Crystal record: RaAs2O6 (P-31m)

The starting structure is a guess, made by putting other elements into another crystal's structure, with its cell estimated from like compounds, by learned potentials and a fit to DFT's volumes.

Method
r2SCAN: meta-GGA DFT (our DFT code), gave the structure
HSE06: hybrid DFT (our DFT code), at the r2SCAN geometry
PBEsol: plane-wave DFT (our DFT code), relaxed for itself

Computing times, on virtual CPUs of a shared AMD EPYC server
Method | k-points | One run
r2SCAN (our DFT code) | 6×6×4 | 29 s on 1 CPU
PBEsol (our DFT code) | 6×6×4 | 28 s on 1 CPU
r2SCAN+D3(BJ) (our DFT code) | 6×6×4 | 27 s on 1 CPU
TASK (VASP) | 6×6×4 | not given
revPBE0 (VASP) | 3×3×2 | not given
HSE06 (our DFT code) | 3×3×2 | 56 s on 1 CPU
HSE06+BSE (VASP) | 7×7×5 | not given
One run is the wall time to compute the 9-atom cell from scratch, at fixed geometry with those k-points, plus any analysis of its bands, orbitals and charges, which differs between methods. The time of a method with +BSE in its name includes its semilocal bands and screening, but not the run whose gap it borrows.

Spin-orbit coupling is left out of the properties listed below, though the crystal holds Ra.

Structure
The crystal is trigonal (P-31m). Its primitive cell in extended XYZ format, in Å:
9
Lattice="4.9112 0 0 -2.4556 4.2532 0 0 0 6.0528" pbc="T T T"
O 1.911 0 1.981
O 3 0 4.072
O -0.956 1.655 1.981
O -1.5 2.598 4.072
O 1.5 2.598 1.981
O 0.956 1.655 4.072
As 0 2.835 3.026
As 2.456 1.418 3.026
Ra 0 0 0

Ra has 6 O at 2.75 Å; As has 6 O at 1.84 Å.

Stability
At 0 K, r2SCAN finds no imaginary vibration at the zone centre.

Properties
Property | r2SCAN | HSE06 | PBEsol
Band gap (eV) | 4.01 | 5.12 | 3.28
Formation energy (eV/atom) | −1.875 | n/a | −1.805
Volume per atom (Å³) | 14.05 | n/a | 14.00
Mean static permittivity | 10.2 | n/a | 10.9
Bulk modulus (GPa) | n/a | n/a | 112
Harmonic-mean electron mass (m_e) | 0.407 | n/a | 0.398

In r2SCAN the gap is indirect; the valence edge is mainly O p; the conduction edge is mainly O s, As s and O p. TASK in the program VASP disagrees on the harmonic-mean electron mass, giving 0.544 m_e. Excitons were added by the Bethe-Salpeter equation (HSE06+BSE, in VASP), on PBEsol bands moved rigidly to the gap of HSE06. In tests, such excitons' binding energies lay up to 35% above those of published calculations. The ions are held still. In a polar crystal their screening weakens the real binding, at times severalfold if it is well under 1 eV. The equation's k-mesh and limited bands can put its refractive index 5% off, or 10% near the absorption edge. HSE06's gap is often 1 to 3 eV too narrow in a wide-gap crystal, and about 1 eV in a thin film, which puts the excitons too low by as much, and an index up to 15% too high. In HSE06+BSE, the lowest direct exciton's binding energy is 0.68 eV and the mean refractive index at 589 nm is 1.92. The binding energy counts from the smallest direct gap, and that exciton is dark or weak.